Relaxed structures from a DFT study of these cases:
- solid Mo(C5H8N2)2(C5H7N2)2(NtBu)2 (C5H8N2 has SMILES Cc1cc(C)[nH]n1, C5H7N2 has SMILES Cc1cc(C)[n-]n1); molecular crystal, 2 formula units per primitive cell
- gaseous Mo(C5H8N2)2(C5H7N2)2(NtBu)2 (C5H8N2 has SMILES Cc1cc(C)[nH]n1, C5H7N2 has SMILES Cc1cc(C)[n-]n1); 2 formula units per primitive cell

They can include metastable forms, forms that only their symmetry keeps from distorting, and reference structures, such as a clean host or a free molecule. Many lattices were held, and may come from another functional.

The crystal (MoC28H48N10), relaxed in rev-vdW-DF2 with the lattice free:
{"group": "Pc", "cell": {"a": 9.577, "b": 9.636, "c": 18.08, "beta": 111.29}, "sites": [["C", "2a", 0.0028, 0.4512, 0.1039], ["C", "2a", 0.0459, 0.27, 0.4172], ["C", "2a", 0.1084, 0.0947, 0.1451], ["C", "2a", 0.1198, 0.158, 0.3879], ["C", "2a", 0.1733, 0.0442, 0.6404], ["C", "2a", 0.2367, 0.2725, 0.9641], ["C", "2a", 0.2696, 0.1347, 0.3982], ["C", "2a", 0.2704, 0.078, 0.6004], ["C", "2a", 0.2718, 0.0123, 0.3562], ["C", "2a", 0.2744, 0.3562, 0.9045], ["C", "2a", 0.305, 0.2183, 0.6157], ["C", "2a", 0.3782, 0.4994, 0.3426], ["C", "2a", 0.3865, 0.4567, 0.9182], ["C", "2a", 0.3998, 0.3144, 0.5896], ["C", "2a", 0.4055, 0.055, 0.8477], ["C", "2a", 0.466, 0.3901, 0.3199], ["C", "2a", 0.5775, 0.1799, 0.1853], ["C", "2a", 0.6406, 0.2768, 0.7848], ["C", "2a", 0.6553, 0.0278, 0.0859], ["C", "2a", 0.6693, 0.0756, 0.1618], ["C", "2a", 0.74, 0.4854, 0.1011], ["C", "2a", 0.7665, 0.0732, 0.599], ["C", "2a", 0.7954, 0.2739, 0.852], ["C", "2a", 0.8002, 0.1615, 0.9135], ["C", "2a", 0.8071, 0.1536, 0.5391], ["C", "2a", 0.8296, 0.4172, 0.892], ["C", "2a", 0.9073, 0.4861, 0.154], ["C", "2a", 0.9357, 0.3787, 0.2208], ["H", "2a", 0.0547, 0.3797, 0.2598], ["H", "2a", 0.0678, 0.2567, 0.4811], ["H", "2a", 0.088, 0.3728, 0.4086], ["H", "2a", 0.1197, 0.2369, 0.9399], ["H", "2a", 0.1215, 0.4413, 0.1426], ["H", "2a", 0.1368, 0.128, 0.2072], ["H", "2a", 0.1531, 0.172, 0.1147], ["H", "2a", 0.2445, 0.3519, 0.6971], ["H", "2a", 0.2548, 0.3339, 0.0183], ["H", "2a", 0.3077, 0.1787, 0.9817], ["H", "2a", 0.3103, 0.0096, 0.5646], ["H", "2a", 0.3406, 0.3496, 0.5281], ["H", "2a", 0.3654, 0.1984, 0.4316], ["H", "2a", 0.39, 0.0712, 0.785], ["H", "2a", 0.3988, 0.295, 0.2991], ["H", "2a", 0.4286, 0.4074, 0.6276], ["H", "2a", 0.4287, 0.1576, 0.8766], ["H", "2a", 0.4641, 0.4916, 0.9756], ["H", "2a", 0.4771, 0.1315, 0.1907], ["H", "2a", 0.5013, 0.4262, 0.2715], ["H", "2a", 0.5044, 0.2631, 0.5924], ["H", "2a", 0.5047, 0.011, 0.3749], ["H", "2a", 0.5391, 0.2641, 0.1413], ["H", "2a", 0.5531, 0.3029, 0.8086], ["H", "2a", 0.5674, 0.3616, 0.3706], ["H", "2a", 0.5754, 0.0615, 0.0286], ["H", "2a", 0.6154, 0.1755, 0.7547], ["H", "2a", 0.6409, 0.3561, 0.741], ["H", "2a", 0.6434, 0.226, 0.2433], ["H", "2a", 0.6711, 0.4894, 0.6365], ["H", "2a", 0.7062, 0.1776, 0.4869], ["H", "2a", 0.7082, 0.3816, 0.0746], ["H", "2a", 0.7162, 0.438, 0.5528], ["H", "2a", 0.7193, 0.1853, 0.9423], ["H", "2a", 0.7517, 0.4389, 0.9229], ["H", "2a", 0.7721, 0.0596, 0.8842], ["H", "2a", 0.8166, 0.4982, 0.8471], ["H", "2a", 0.8644, 0.2508, 0.5648], ["H", "2a", 0.8671, 0.4037, 0.2564], ["H", "2a", 0.8838, 0.0941, 0.5179], ["H", "2a", 0.905, 0.274, 0.1956], ["H", "2a", 0.9129, 0.1548, 0.9599], ["H", "2a", 0.9236, 0.2683, 0.3855], ["H", "2a", 0.9255, 0.0441, 0.309], ["H", "2a", 0.945, 0.4213, 0.9355], ["H", "2a", 0.965, 0.3528, 0.072], ["H", "2a", 0.9851, 0.0953, 0.1173], ["H", "2a", 0.9926, 0.4664, 0.56], ["Mo", "2a", 0.0022, 0.2336, 0.7516], ["N", "2a", 0.0414, 0.0518, 0.3432], ["N", "2a", 0.1308, 0.0375, 0.8223], ["N", "2a", 0.1486, 0.1581, 0.6776], ["N", "2a", 0.204, 0.3421, 0.8243], ["N", "2a", 0.2283, 0.2622, 0.6609], ["N", "2a", 0.2683, 0.4313, 0.7865], ["N", "2a", 0.7812, 0.0077, 0.2175], ["N", "2a", 0.8414, 0.0844, 0.6791], ["N", "2a", 0.9049, 0.2437, 0.817], ["N", "2a", 0.9473, 0.3788, 0.6892]]}

A free molecule (28 C, 48 H, 1 Mo and 10 N atoms), relaxed in rev-vdW-DF2:
87
pbc="F F F"
H 3.496 3.58 1.941
H -3.484 -3.593 -1.938
H 2.513 -2.627 3.895
H 3.068 -3.537 -2.541
H -1.198 -1.764 2.003
H 2.283 0.566 -1.74
H 4.218 2.859 -1.992
H 5.325 2.896 -0.594
H 4.336 4.318 -0.977
H -3.711 -3.419 2.116
H -3.584 -4.818 1.016
H -4.923 -3.669 0.835
H -0.958 -2.569 5.112
H 0.213 -3.896 4.928
H -1.209 -3.803 3.858
H 3.696 -0.455 -4.448
H 4.8 -1.64 -3.712
H 4.656 -0.004 -3.022
H 0.052 1.84 2.711
H 1.269 2.913 3.476
H 1.515 1.148 3.419
H -1.213 -0.558 -2.993
H -2.238 -1.842 -3.711
H -0.57 -2.192 -3.19
H 3.165 -0.882 0.49
H 4.008 -1.495 1.94
H 3.399 0.179 1.887
H 0.573 -3.246 0.417
H -0.187 -3.726 -1.108
H 1.373 -4.447 -0.635
H -0.928 3.769 -0.931
H -0.547 4.42 -2.555
H 0.716 3.579 -1.596
H -2.476 3.067 -3.574
H -2.86 2.475 -1.932
H -2.59 1.312 -3.258
H 1.141 2.016 -3.524
H -0.117 2.823 -4.506
H -0.185 1.058 -4.239
H -3.738 1.384 -0.201
H -4.762 1.443 1.267
H -3.896 -0.067 0.824
H -2.844 -0.136 3.111
H -3.682 1.372 3.585
H -1.906 1.25 3.732
H -1.649 3.369 2.229
H -3.432 3.457 2.141
H -2.461 3.401 0.642
N 2.317 1.842 -0.604
N -2.197 -1.974 0.633
N -0.504 1.205 -1.549
N -1.437 0.938 1.078
C 2.954 2.934 1.255
C -2.938 -2.951 -1.252
C 1.728 -2.201 3.276
C 2.62 -2.6 -2.221
C 3.234 2.684 -0.1
C -3.018 -2.922 0.152
C 0.355 -2.395 3.413
C 3.005 -1.316 -2.598
C 1.821 2.173 1.547
C -2 -1.975 -1.59
C 1.895 -1.35 2.164
C 1.538 -2.441 -1.331
N -0.234 -1.66 2.444
N 2.158 -0.465 -1.977
N 1.446 1.518 0.408
N -1.561 -1.391 -0.436
N 0.684 -1.033 1.66
N 1.271 -1.126 -1.186
C 4.335 3.216 -0.959
C -3.852 -3.75 1.076
C -0.441 -3.208 4.377
C 4.095 -0.828 -3.491
C 1.126 2.015 2.856
C -1.483 -1.621 -2.943
C 3.183 -0.86 1.588
C 0.783 -3.52 -0.626
C -0.353 3.594 -1.852
C -2.267 2.276 -2.837
C 0.07 2.022 -3.773
C -3.835 1.031 0.836
C -2.772 0.962 3.118
C -2.533 3.025 1.672
C -0.765 2.255 -2.499
C -2.625 1.488 1.676
Mo -0.27 0.298 -0.065
